Relaxed surfaces of Pd4S (P-421c)

Miller indices refer to the conventional cell with roughly a = 5.2 Å, c = 5.6 Å. A slab's termination, or an adsorbate's site, needn't be the most stable one. Unless it was free, the lattice is the bulk crystal's, which may come from another functional.

A (112) slab (32 Pd and 8 S atoms), relaxed in r2SCAN with the first 20 atoms held:
40
Lattice="7.2838 0 0 0 9.198 0 0 0 21.9186" pbc="T T F"
S 0.073 0.037 5.967
S 7.21 4.636 5.967
Pd 4.209 2.832 6.234
Pd 3.075 7.431 6.234
Pd 2.214 0.878 6.374
Pd 6.963 2.357 6.449
Pd 5.069 5.477 6.374
Pd 0.321 6.956 6.449
Pd 5.171 0.156 6.81
Pd 2.113 4.755 6.81
S 3.642 1.715 8.114
S 3.642 6.314 8.114
Pd 6.851 4.571 8.338
Pd 0.432 9.17 8.338
Pd 1.516 2.599 8.553
Pd 5.767 7.198 8.553
Pd 4.074 4.089 8.709
Pd 3.21 8.688 8.709
Pd 5.767 1.914 9.081
Pd 1.516 6.513 9.081
S 0.087 3.528 10.39
S 7.201 8.126 10.389
Pd 2.21 4.378 10.697
Pd 5.076 8.973 10.697
Pd 0.418 1.267 10.838
Pd 6.867 5.867 10.839
Pd 3.185 1.754 10.999
Pd 4.102 6.352 11.02
Pd 5.223 3.655 11.197
Pd 2.063 8.255 11.198
Pd 0.488 3.47 12.715
Pd 6.797 8.068 12.714
Pd 5.809 1.5 12.883
Pd 1.477 6.1 12.882
Pd 3.371 3.826 13.211
Pd 3.914 8.427 13.214
Pd 1.394 0.856 13.31
S 3.567 1.525 13.271
Pd 5.89 5.456 13.313
S 3.716 6.124 13.291

A (112) slab with S added as an adsorbate (32 Pd and 9 S atoms), relaxed in r2SCAN with the first 20 atoms held:
41
Lattice="7.2838 0 0 0 9.198 0 0 0 21.9186" pbc="T T F"
S 0.073 0.037 5.967
S 7.21 4.636 5.967
Pd 4.209 2.832 6.234
Pd 3.075 7.431 6.234
Pd 2.214 0.878 6.374
Pd 6.963 2.357 6.449
Pd 5.069 5.477 6.374
Pd 0.321 6.956 6.449
Pd 5.171 0.156 6.81
Pd 2.113 4.755 6.81
S 3.642 1.715 8.114
S 3.642 6.314 8.114
Pd 6.851 4.571 8.338
Pd 0.432 9.17 8.338
Pd 1.516 2.599 8.553
Pd 5.767 7.198 8.553
Pd 4.074 4.089 8.709
Pd 3.21 8.688 8.709
Pd 5.767 1.914 9.081
Pd 1.516 6.513 9.081
S 7.264 3.445 10.301
S 0.023 8.061 10.39
Pd 3.246 1.703 10.571
Pd 4.057 6.243 10.606
Pd 2.107 4.287 10.692
Pd 5.183 8.923 10.736
Pd 0.434 1.243 10.904
Pd 6.867 5.831 10.896
Pd 5.178 3.649 11.332
Pd 2.175 8.297 11.334
S 3.537 0.628 12.653
Pd 7 8.017 12.728
Pd 0.454 3.537 12.758
S 3.827 5.265 12.768
Pd 1.675 6.025 12.839
Pd 5.702 1.369 13.059
Pd 3.19 3.018 13.093
Pd 4.254 7.624 13.083
Pd 5.983 5.502 13.435
Pd 1.378 0.895 13.489
S 7.186 2.28 14.517

A (112) slab with S added as an adsorbate (32 Pd and 9 S atoms), relaxed in r2SCAN with the first 20 atoms held:
41
Lattice="7.2838 0 0 0 9.198 0 0 0 21.9186" pbc="T T F"
S 0.073 0.037 5.967
S 7.21 4.636 5.967
Pd 4.209 2.832 6.234
Pd 3.075 7.431 6.234
Pd 2.214 0.878 6.374
Pd 6.963 2.357 6.449
Pd 5.069 5.477 6.374
Pd 0.321 6.956 6.449
Pd 5.171 0.156 6.81
Pd 2.113 4.755 6.81
S 3.642 1.715 8.114
S 3.642 6.314 8.114
Pd 6.851 4.571 8.338
Pd 0.432 9.17 8.338
Pd 1.516 2.599 8.553
Pd 5.767 7.198 8.553
Pd 4.074 4.089 8.709
Pd 3.21 8.688 8.709
Pd 5.767 1.914 9.081
Pd 1.516 6.513 9.081
S 7.178 8.067 10.285
S 0.111 3.497 10.388
Pd 2.2 4.422 10.735
Pd 5.094 8.977 10.736
Pd 4.124 6.339 10.83
Pd 0.41 1.228 10.867
Pd 3.171 1.75 10.872
Pd 6.91 5.841 10.906
Pd 5.254 3.609 11.22
Pd 2.014 8.211 11.168
Pd 0.603 3.351 12.739
Pd 6.579 7.994 12.831
Pd 5.803 1.473 12.933
S 3.546 1.481 13.136
S 3.907 6.027 13.104
Pd 1.568 6.152 13.06
Pd 3.374 3.779 13.191
Pd 3.793 8.351 13.213
Pd 1.359 0.713 13.393
Pd 6.007 5.282 13.375
S 0.878 7.894 14.389

A (112) slab with S added as an adsorbate (32 Pd and 9 S atoms), relaxed in r2SCAN with the first 20 atoms held:
41
Lattice="7.2838 0 0 0 9.198 0 0 0 21.9186" pbc="T T F"
S 0.073 0.037 5.967
S 7.21 4.636 5.967
Pd 4.209 2.832 6.234
Pd 3.075 7.431 6.234
Pd 2.214 0.878 6.374
Pd 6.963 2.357 6.449
Pd 5.069 5.477 6.374
Pd 0.321 6.956 6.449
Pd 5.171 0.156 6.81
Pd 2.113 4.755 6.81
S 3.642 1.715 8.114
S 3.642 6.314 8.114
Pd 6.851 4.571 8.338
Pd 0.432 9.17 8.338
Pd 1.516 2.599 8.553
Pd 5.767 7.198 8.553
Pd 4.074 4.089 8.709
Pd 3.21 8.688 8.709
Pd 5.767 1.914 9.081
Pd 1.516 6.513 9.081
S 7.242 8.032 10.297
S 0.041 3.471 10.353
Pd 3.213 1.713 10.692
Pd 2.175 4.357 10.656
Pd 5.166 8.96 10.703
Pd 0.422 1.226 10.887
Pd 6.858 5.816 10.884
Pd 4.074 6.333 10.938
Pd 5.209 3.582 11.259
Pd 2.061 8.253 11.252
Pd 0.48 3.505 12.694
Pd 6.794 7.883 12.766
Pd 1.506 6.052 12.911
S 3.562 1.643 12.961
Pd 5.856 1.541 13.109
Pd 3.3 3.906 13.158
S 3.729 6.247 13.23
Pd 3.971 8.534 13.18
Pd 5.805 5.389 13.346
Pd 1.449 0.903 13.427
S 6.915 0.091 14.503

A (112) slab with S added as an adsorbate (32 Pd and 9 S atoms), relaxed in r2SCAN with the first 20 atoms held:
41
Lattice="7.2838 0 0 0 9.198 0 0 0 21.9186" pbc="T T F"
Pd 1.375 0.889 6.005
Pd 5.909 5.488 6.005
Pd 3.124 3.053 6.327
Pd 4.159 7.652 6.327
Pd 5.713 1.413 6.502
Pd 1.57 6.012 6.502
S 3.538 0.707 6.697
Pd 0.336 3.428 6.686
S 3.746 5.306 6.697
Pd 6.948 8.027 6.686
Pd 5.158 3.63 8.114
Pd 2.125 8.229 8.114
Pd 0.432 1.205 8.485
Pd 6.851 5.804 8.485
Pd 2.125 4.314 8.642
Pd 5.158 8.913 8.642
Pd 3.21 1.688 8.857
Pd 4.074 6.287 8.857
S 0 3.43 9.081
S 0 8.029 9.081
Pd 5.76 1.89 10.365
Pd 1.49 6.418 10.425
Pd 3.959 4.109 10.73
Pd 3.212 8.681 10.657
Pd 1.525 2.557 10.847
Pd 5.788 7.176 10.866
Pd 6.821 4.516 11.125
S 3.678 6.353 11.127
Pd 0.43 9.11 11.112
S 3.689 1.656 11.378
Pd 5.141 0.099 12.603
Pd 2.222 0.847 13.043
Pd 6.986 2.237 12.971
Pd 1.979 4.327 12.96
Pd 0.209 6.816 13.014
Pd 5.003 5.483 13.094
Pd 2.89 7.335 13.093
Pd 4.228 2.834 13.238
S 7.039 4.492 13.481
S 0.076 9.128 13.462
S 3.18 5.521 14.49

A (112) slab with H added as an adsorbate (1 H, 32 Pd and 8 S atoms), relaxed in HSE06+D4 with the first 20 atoms held:
41
Lattice="7.2838 0 0 0 9.198 0 0 0 21.9186" pbc="T T F"
S 0.073 0.037 5.967
S 7.21 4.636 5.967
Pd 4.209 2.832 6.234
Pd 3.075 7.431 6.234
Pd 2.214 0.878 6.374
Pd 6.963 2.357 6.449
Pd 5.069 5.477 6.374
Pd 0.321 6.956 6.449
Pd 5.171 0.156 6.81
Pd 2.113 4.755 6.81
S 3.642 1.715 8.114
S 3.642 6.314 8.114
Pd 6.851 4.571 8.338
Pd 0.432 9.17 8.338
Pd 1.516 2.599 8.553
Pd 5.767 7.198 8.553
Pd 4.074 4.089 8.709
Pd 3.21 8.688 8.709
Pd 5.767 1.914 9.081
Pd 1.516 6.513 9.081
S 0.03 8.086 10.3
S 7.241 3.495 10.38
Pd 3.247 1.693 10.544
Pd 4 6.33 10.541
Pd 5.225 8.901 10.604
Pd 2.05 4.314 10.679
Pd 6.84 5.905 10.832
Pd 0.425 1.296 10.863
Pd 5.121 3.767 11.233
Pd 2.095 8.31 11.222
S 3.701 5.24 12.546
S 3.427 0.745 12.606
Pd 6.923 8.112 12.638
Pd 5.546 1.444 12.711
Pd 0.241 3.522 12.671
Pd 1.609 6.058 12.903
Pd 3.052 3.077 13
Pd 4.124 7.811 12.97
Pd 5.803 5.665 13.305
Pd 1.389 0.908 13.459
H 0.074 6.629 13.583

A (112) slab with S added as an adsorbate (32 Pd and 9 S atoms), relaxed in HSE06+D4 with the first 20 atoms held:
41
Lattice="7.2838 0 0 0 9.198 0 0 0 21.9186" pbc="T T F"
S 0.073 0.037 5.967
S 7.21 4.636 5.967
Pd 4.209 2.832 6.234
Pd 3.075 7.431 6.234
Pd 2.214 0.878 6.374
Pd 6.963 2.357 6.449
Pd 5.069 5.477 6.374
Pd 0.321 6.956 6.449
Pd 5.171 0.156 6.81
Pd 2.113 4.755 6.81
S 3.642 1.715 8.114
S 3.642 6.314 8.114
Pd 6.851 4.571 8.338
Pd 0.432 9.17 8.338
Pd 1.516 2.599 8.553
Pd 5.767 7.198 8.553
Pd 4.074 4.089 8.709
Pd 3.21 8.688 8.709
Pd 5.767 1.914 9.081
Pd 1.516 6.513 9.081
S 7.278 3.432 10.235
S 0.001 8.055 10.355
Pd 3.271 1.711 10.509
Pd 4.038 6.273 10.53
Pd 2.088 4.295 10.636
Pd 5.213 8.933 10.676
Pd 0.449 1.283 10.851
Pd 6.858 5.866 10.865
Pd 5.221 3.675 11.243
Pd 2.123 8.332 11.25
S 3.499 0.62 12.526
Pd 0.452 3.569 12.647
S 3.808 5.222 12.569
Pd 6.993 8.031 12.658
Pd 1.743 6.057 12.764
Pd 5.657 1.377 12.938
Pd 3.218 3.015 13
Pd 4.212 7.633 12.979
Pd 1.38 0.931 13.419
Pd 5.866 5.458 13.384
S 7.132 2.301 14.335

A (100) slab (24 Pd and 6 S atoms), relaxed in r2SCAN with the first 12 atoms held:
30
Lattice="5.1504 0 0 0 5.617 0 0 0 28.9647" pbc="T T F"
S 2.575 2.808 11.524
Pd 1.197 0.887 12.29
Pd 0.767 3.696 12.721
Pd 3.342 4.73 12.902
Pd 3.772 1.921 13.332
S 0 0 14.099
Pd 1.378 1.921 14.866
Pd 1.809 4.73 15.296
Pd 4.384 3.696 15.477
Pd 3.953 0.887 15.908
S 2.575 2.808 16.674
Pd 1.197 0.887 17.441
Pd 1.677 0.866 7.093
Pd 1.013 3.518 7.745
Pd 4.121 1.697 7.963
Pd 3.522 4.444 8.075
S 0.296 5.555 8.557
Pd 1.845 1.719 9.661
Pd 1.756 4.585 10.228
Pd 4.521 3.057 10.382
Pd 4.282 0.261 10.537
Pd 0.808 3.692 17.887
Pd 3.403 4.81 18.049
Pd 3.749 1.986 18.452
S 0.096 5.568 19.329
Pd 1.36 1.83 20.068
Pd 1.919 4.613 20.431
Pd 4.467 3.699 20.597
Pd 3.892 0.919 20.97
S 2.667 2.779 21.695

A (100) slab (48 Pd and 12 S atoms), relaxed in r2SCAN with the first 26 atoms held:
60
Lattice="7.6208 0 0 0.6592 7.5923 0 0 0 29.7312" pbc="T T F"
Pd 0.485 2.314 11.524
Pd 4.625 6.11 11.524
S 0 0 12.29
S 4.14 3.796 12.29
Pd 2.347 0.283 13.057
Pd 6.487 4.079 13.057
Pd 4.708 1.863 13.488
Pd 1.228 5.66 13.488
Pd 2.206 3.063 13.668
Pd 6.346 6.859 13.668
Pd 7.466 1.482 14.099
Pd 3.985 5.278 14.099
S 3.81 0 14.866
S 0.33 3.796 14.866
Pd 5.603 3.513 15.632
Pd 2.122 7.309 15.632
Pd 3.242 1.933 16.063
Pd 7.382 5.729 16.063
Pd 5.745 0.733 16.244
Pd 2.264 4.53 16.244
Pd 0.485 2.314 16.674
Pd 4.625 6.11 16.674
S 0 0 17.441
S 4.14 3.796 17.441
Pd 2.347 0.283 18.207
Pd 6.487 4.079 18.207
S 0.799 7.496 7.283
Pd 2.343 0.341 7.988
Pd 6.477 4.09 8.082
Pd 1.367 5.574 8.375
Pd 6.496 6.828 8.438
Pd 4.79 1.826 8.454
Pd 2.47 3.092 8.652
Pd 7.545 1.56 8.861
Pd 4.088 5.326 8.887
S 0.474 3.723 9.613
S 4.614 7.511 9.584
Pd 5.486 3.496 10.501
Pd 2.06 7.291 10.506
Pd 7.363 5.583 10.85
Pd 3.252 1.8 10.949
Pd 5.8 0.694 11.04
Pd 2.295 4.518 11.108
Pd 1.219 5.692 18.624
Pd 4.674 1.923 18.691
Pd 6.215 6.88 18.782
Pd 2.059 3.056 18.882
Pd 7.438 1.367 19.231
Pd 3.961 5.218 19.226
S 3.742 0.151 20.148
S 7.89 3.946 20.119
Pd 2.178 7.408 20.844
Pd 5.687 3.585 20.871
Pd 7.434 5.99 21.079
Pd 5.714 0.818 21.277
Pd 3.224 2.085 21.293
Pd 2.19 4.676 21.356
Pd 0.495 2.303 21.65
Pd 4.683 6.101 21.743
S 4.056 3.943 22.449

A (112) slab (40 Pd and 10 S atoms), relaxed in r2SCAN with the first 14 atoms held:
50
Lattice="7.2838 0 0 0 9.198 0 0 0 24.1426" pbc="T T F"
Pd 5.767 1.914 10.331
Pd 1.516 6.513 10.331
S 0 3.43 11.588
S 0 8.029 11.588
Pd 3.21 1.688 11.812
Pd 4.074 6.287 11.812
Pd 2.125 4.314 12.027
Pd 5.158 8.913 12.027
Pd 0.432 1.205 12.183
Pd 6.851 5.804 12.183
Pd 5.158 3.63 12.555
Pd 2.125 8.229 12.555
S 3.642 0.546 13.812
S 3.642 5.145 13.812
S 0.078 0.046 7.187
S 7.206 4.645 7.187
Pd 4.239 2.849 7.512
Pd 3.045 7.448 7.512
Pd 2.222 0.887 7.607
Pd 5.062 5.486 7.607
Pd 6.992 2.352 7.708
Pd 0.292 6.952 7.708
Pd 5.168 0.135 8.058
Pd 2.116 4.735 8.058
S 3.67 1.642 9.316
S 3.614 6.242 9.316
Pd 6.873 4.54 9.554
Pd 0.411 9.139 9.554
Pd 1.569 2.592 9.812
Pd 5.715 7.191 9.812
Pd 4.064 4.1 10.016
Pd 3.219 8.699 10.016
Pd 5.779 1.418 14.144
Pd 1.505 6.017 14.144
Pd 3.173 2.948 14.326
Pd 4.111 7.547 14.326
Pd 0.392 3.395 14.58
Pd 6.892 7.994 14.58
Pd 1.526 0.777 14.705
Pd 5.757 5.376 14.705
Pd 4.028 0.602 16.162
Pd 3.256 5.201 16.162
Pd 5.105 3.167 16.306
Pd 2.179 7.766 16.306
Pd 6.88 0.92 16.661
Pd 0.404 5.519 16.661
Pd 2.201 2.652 16.806
Pd 5.083 7.251 16.806
S 0.016 3.231 16.865
S 7.268 7.83 16.865

A (110) slab (24 Pd and 6 S atoms), relaxed in r2SCAN with the first 10 atoms held:
30
Lattice="5.617 0 0 0 7.2838 0 0 0 24.1216" pbc="T T F"
Pd 0.887 5.158 10.782
Pd 3.696 5.767 10.782
S 0 0 11.214
S 2.808 3.642 11.214
Pd 3.696 1.516 11.647
Pd 0.887 2.125 11.647
Pd 4.73 4.074 12.731
Pd 1.921 6.851 12.731
Pd 1.921 4.074 13.34
Pd 4.73 6.851 13.34
Pd 0.942 1.476 7.243
Pd 3.751 2.166 7.243
S 2.787 0.009 7.575
S 5.596 3.633 7.575
Pd 3.776 5.196 7.959
Pd 0.968 5.73 7.959
Pd 4.712 0.403 9.089
Pd 1.904 3.239 9.089
Pd 1.92 0.427 9.7
Pd 4.728 3.215 9.7
Pd 0.662 1.612 14.343
Pd 3.47 2.03 14.343
S 0.061 3.747 14.925
S 2.87 7.179 14.925
Pd 3.779 5.064 15.315
Pd 0.97 5.862 15.315
Pd 4.702 0.251 16.264
Pd 1.894 3.391 16.264
Pd 1.863 0.78 16.759
Pd 4.671 2.862 16.759
